Relaxed surfaces of CaThGd2As4 (R-3m)

Miller indices refer to the conventional cell with roughly a = 4.2 Å, c = 40.8 Å. A slab's termination, or an adsorbate's site, needn't be the most stable one. Unless it was free, the lattice is the bulk crystal's, which may come from another functional.

A (01-18) slab (16 As, 4 Ca, 8 Gd and 4 Th atoms), relaxed in r2SCAN+rVV10:
32
Lattice="4.2285 0 0 0 16.749 0 0 0 24.7261" pbc="T T F"
As 2.114 2.085 7.824
As 2.114 14.681 7.847
As 2.114 6.463 7.912
As 2.114 10.561 7.889
Gd 0 0.217 8.049
Ca 0 4.172 7.963
Gd 0 8.328 7.99
Th 0 12.708 7.978
Gd 2.114 6.172 10.789
Ca 2.114 2.128 10.851
As 0 8.418 10.902
Th 2.114 10.521 10.862
As 0 12.597 10.862
Gd 2.114 14.847 10.93
As 0 16.724 10.857
As 0 4.312 10.954
Gd 0 4.037 13.796
As 2.114 10.466 13.824
As 2.114 14.572 13.772
Ca 0 0.007 13.875
As 2.114 2.16 13.869
As 2.114 6.287 13.864
Th 0 8.363 13.864
Gd 0 12.712 13.937
Gd 2.114 1.918 16.678
Th 2.114 6.176 16.748
Gd 2.114 10.556 16.736
As 0 8.323 16.837
As 0 12.421 16.814
Ca 2.114 14.712 16.764
As 0 0.051 16.902
As 0 4.203 16.879

A (0 1 -1 11) slab (32 As, 8 Ca, 16 Gd and 8 Th atoms), relaxed in r2SCAN+rVV10:
64
Lattice="8.457 0 0 2.1143 19.1171 0 0 0 26.0466" pbc="T T F"
Ca 4.227 16.987 7.932
As 2.139 18.86 8.161
As 6.312 18.864 8.151
Gd 6.342 1.494 8.529
Gd 2.112 1.594 8.553
As 4.234 3.719 8.827
As 8.448 3.718 8.814
Th 2.111 5.8 9.266
Th 6.344 5.794 9.263
As 8.456 7.75 9.438
As 4.227 7.751 9.401
Gd 2.117 9.94 9.929
Gd 6.338 9.939 9.929
As 4.227 11.817 9.962
As 8.456 11.79 9.969
Ca 2.081 13.812 10.461
Ca 6.375 13.811 10.461
As 4.228 16.033 10.637
As 8.456 16.039 10.764
Gd 2.07 17.944 10.891
Gd 6.388 17.946 10.886
As 2.117 1.068 11.418
As 6.34 1.06 11.4
Th 4.226 3.152 11.735
Th 8.458 3.153 11.746
As 2.11 5.21 12.099
As 6.345 5.207 12.1
Gd 4.228 7.409 12.5
Gd 8.456 7.412 12.53
As 2.108 9.273 12.66
As 6.349 9.274 12.66
Ca 4.228 11.404 13.02
Ca 8.457 11.397 13.027
As 2.121 13.528 13.386
As 6.337 13.528 13.387
Gd 4.23 15.39 13.517
Gd 8.457 15.392 13.547
As 2.118 17.592 13.948
As 6.34 17.594 13.946
Th 2.113 0.532 14.301
Th 6.345 0.533 14.312
As 4.231 2.624 14.646
As 8.454 2.616 14.629
Gd 2.159 4.857 15.156
Gd 6.298 4.856 15.16
As 4.229 6.763 15.282
As 8.457 6.769 15.409
Ca 2.148 8.99 15.585
Ca 6.311 8.99 15.585
As 4.23 11.012 16.078
As 8.458 10.985 16.084
Gd 2.112 12.862 16.117
Gd 6.347 12.862 16.118
As 4.23 15.052 16.609
As 8.458 15.05 16.646
Th 2.118 17.002 16.781
Th 6.342 17.007 16.783
As 4.238 19.083 17.232
As 8.451 19.083 17.22
Gd 8.46 2.091 17.493
Gd 4.229 2.19 17.518
As 2.089 3.941 17.885
As 6.374 3.937 17.896
Ca 8.458 5.815 18.115
